Relaxed structures: Pmmn CrSBr(001) on Cmc21 Si2N2O(110)

3 cells of CrSBr(001) on 2 of Si2N2O(110), with [010] along [001]; the film is strained by +2.2% and −1.3% in the plane and −0.5% along its normal. The learned potential PET-MAD placed the film on the substrate, for up to three pairs of terminations. DFT then relaxed up to 6 Å on each side of the interface, with the rest of the substrate held and the rest of the film rigid, and the same atoms of each slab alone.

The interface (18 Br, 18 Cr, 32 N, 16 O, 18 S and 32 Si atoms), relaxed in r2SCAN+rVV10:
134
Lattice="4.8488 0 0 0 10.4348 0 0 0 56" pbc="T T F"
N 0.728 2.259 7.587
N 0.728 7.476 7.587
Si 2.231 2.621 8.003
Si 2.231 7.838 8.003
O 2.815 4.103 8.114
O 2.815 9.321 8.114
N 3.181 1.462 8.745
N 3.181 6.679 8.745
Si 0.028 1.683 8.987
Si 0.028 6.901 8.987
Si 2.426 0.007 9.266
Si 2.426 5.224 9.266
N 0.745 0.19 9.555
N 0.745 5.407 9.555
O 0.22 2.77 10.221
O 0.22 7.987 10.221
Si 4.846 4.314 10.672
N 3.168 4.71 10.73
Si 4.846 9.531 10.672
N 3.168 9.927 10.73
N 0.747 4.506 12.211
N 0.747 9.723 12.211
Si 2.42 4.879 12.274
Si 2.42 10.097 12.274
O 2.679 1.174 12.805
O 2.679 6.391 12.805
N 3.174 3.775 13.365
N 3.174 8.992 13.365
Si 4.848 4.005 13.681
Si 4.848 9.223 13.681
Si 2.423 2.328 13.919
Si 2.423 7.545 13.919
N 0.749 2.558 14.235
N 0.749 7.776 14.235
O 0.255 5.16 14.796
O 0.255 10.377 14.796
Si 4.848 1.455 15.331
Si 4.848 6.672 15.331
N 3.174 1.84 15.396
N 3.174 7.058 15.396
N 0.749 1.605 16.873
Si 2.423 1.991 16.938
N 0.749 6.823 16.873
Si 2.423 7.208 16.938
O 2.679 3.503 17.473
O 2.679 8.721 17.473
N 3.174 0.887 18.034
N 3.174 6.105 18.034
Si 4.848 1.118 18.35
Si 4.848 6.335 18.35
Si 2.423 4.658 18.587
Si 2.423 9.875 18.587
N 0.749 4.888 18.904
N 0.749 10.106 18.904
O 0.255 2.272 19.464
O 0.255 7.489 19.464
Si 4.847 3.781 19.992
Si 4.841 9.003 19.995
N 3.176 4.164 20.061
N 3.167 9.385 20.065
N 0.756 3.923 21.533
N 0.736 9.187 21.542
Si 2.428 4.346 21.602
Si 2.415 9.587 21.605
O 2.621 5.901 22.047
O 2.631 0.689 22.073
N 3.181 3.261 22.727
N 3.16 8.492 22.728
Si 0.013 3.424 22.997
Si 4.838 8.697 23.01
Si 2.469 1.766 23.315
Si 2.437 6.993 23.276
N 0.744 7.237 23.528
N 0.776 2.007 23.6
O 0.396 4.6 24.094
Si 4.641 6.065 24.243
O 0.377 9.796 24.175
Si 4.708 0.862 24.435
N 3.17 1.222 24.72
N 3.137 6.408 24.677
Br 0.932 0.821 26.948
Br 0.927 4.294 27.018
Br 0.903 7.764 26.99
Cr 0.866 2.571 28.78
Cr 0.888 6.034 28.786
Cr 0.859 9.491 28.767
S 3.292 9.509 29.145
S 3.296 2.554 29.15
S 3.305 6.032 29.157
S 0.869 0.81 30.374
S 0.874 4.291 30.404
S 0.873 7.777 30.397
Cr 3.293 0.813 30.764
Cr 3.298 4.293 30.771
Cr 3.297 7.772 30.769
Br 3.297 2.553 32.561
Br 3.297 6.032 32.561
Br 3.297 9.51 32.561
Br 0.873 0.814 34.952
Br 0.873 4.293 34.952
Br 0.873 7.771 34.952
Cr 0.873 2.553 36.721
Cr 0.873 6.032 36.721
Cr 0.873 9.51 36.721
S 3.297 2.553 37.124
S 3.297 6.032 37.124
S 3.297 9.51 37.124
S 0.873 0.814 38.326
S 0.873 4.293 38.326
S 0.873 7.771 38.326
Cr 3.297 0.814 38.729
Cr 3.297 4.293 38.729
Cr 3.297 7.771 38.729
Br 3.297 2.553 40.498
Br 3.297 6.032 40.498
Br 3.297 9.51 40.498
Br 0.873 0.814 42.889
Br 0.873 4.293 42.889
Br 0.873 7.771 42.889
Cr 0.873 2.553 44.658
Cr 0.873 6.032 44.658
Cr 0.873 9.51 44.658
S 3.297 2.553 45.061
S 3.297 6.032 45.061
S 3.297 9.51 45.061
S 0.873 0.814 46.263
S 0.873 4.293 46.263
S 0.873 7.771 46.263
Cr 3.297 0.814 46.666
Cr 3.297 4.293 46.666
Cr 3.297 7.771 46.666
Br 3.297 2.553 48.435
Br 3.297 6.032 48.435
Br 3.297 9.51 48.435

The strained slab of Pmmn CrSBr(001) alone (18 Br, 18 Cr and 18 S atoms), relaxed in r2SCAN+rVV10:
54
Lattice="4.8488 0 0 0 10.4348 0 0 0 34.56" pbc="T T F"
Br 0.875 0.813 6.545
Br 0.875 4.291 6.545
Br 0.875 7.769 6.545
Cr 0.875 2.552 8.338
Cr 0.875 6.03 8.338
Cr 0.875 9.508 8.338
S 3.299 2.553 8.721
S 3.299 6.031 8.721
S 3.299 9.51 8.721
S 0.875 0.813 9.953
S 0.875 4.291 9.953
S 0.875 7.769 9.953
Cr 3.299 0.814 10.332
Cr 3.299 4.292 10.332
Cr 3.299 7.771 10.332
Br 3.298 2.554 12.116
Br 3.298 6.032 12.116
Br 3.298 9.51 12.116
Br 0.874 0.814 14.507
Br 0.874 4.293 14.507
Br 0.874 7.771 14.507
Cr 0.874 2.554 16.276
Cr 0.874 6.032 16.276
Cr 0.874 9.51 16.276
S 3.298 2.554 16.679
S 3.298 6.032 16.679
S 3.298 9.51 16.679
S 0.874 0.814 17.881
S 0.874 4.293 17.881
S 0.874 7.771 17.881
Cr 3.298 0.814 18.284
Cr 3.298 4.293 18.284
Cr 3.298 7.771 18.284
Br 3.298 2.554 20.053
Br 3.298 6.032 20.053
Br 3.298 9.51 20.053
Br 0.874 0.814 22.444
Br 0.874 4.293 22.444
Br 0.874 7.771 22.444
Cr 0.874 2.554 24.213
Cr 0.874 6.032 24.213
Cr 0.874 9.51 24.213
S 3.298 2.554 24.616
S 3.298 6.032 24.616
S 3.298 9.51 24.616
S 0.874 0.814 25.818
S 0.874 4.293 25.818
S 0.874 7.771 25.818
Cr 3.298 0.814 26.221
Cr 3.298 4.293 26.221
Cr 3.298 7.771 26.221
Br 3.298 2.554 27.99
Br 3.298 6.032 27.99
Br 3.298 9.51 27.99
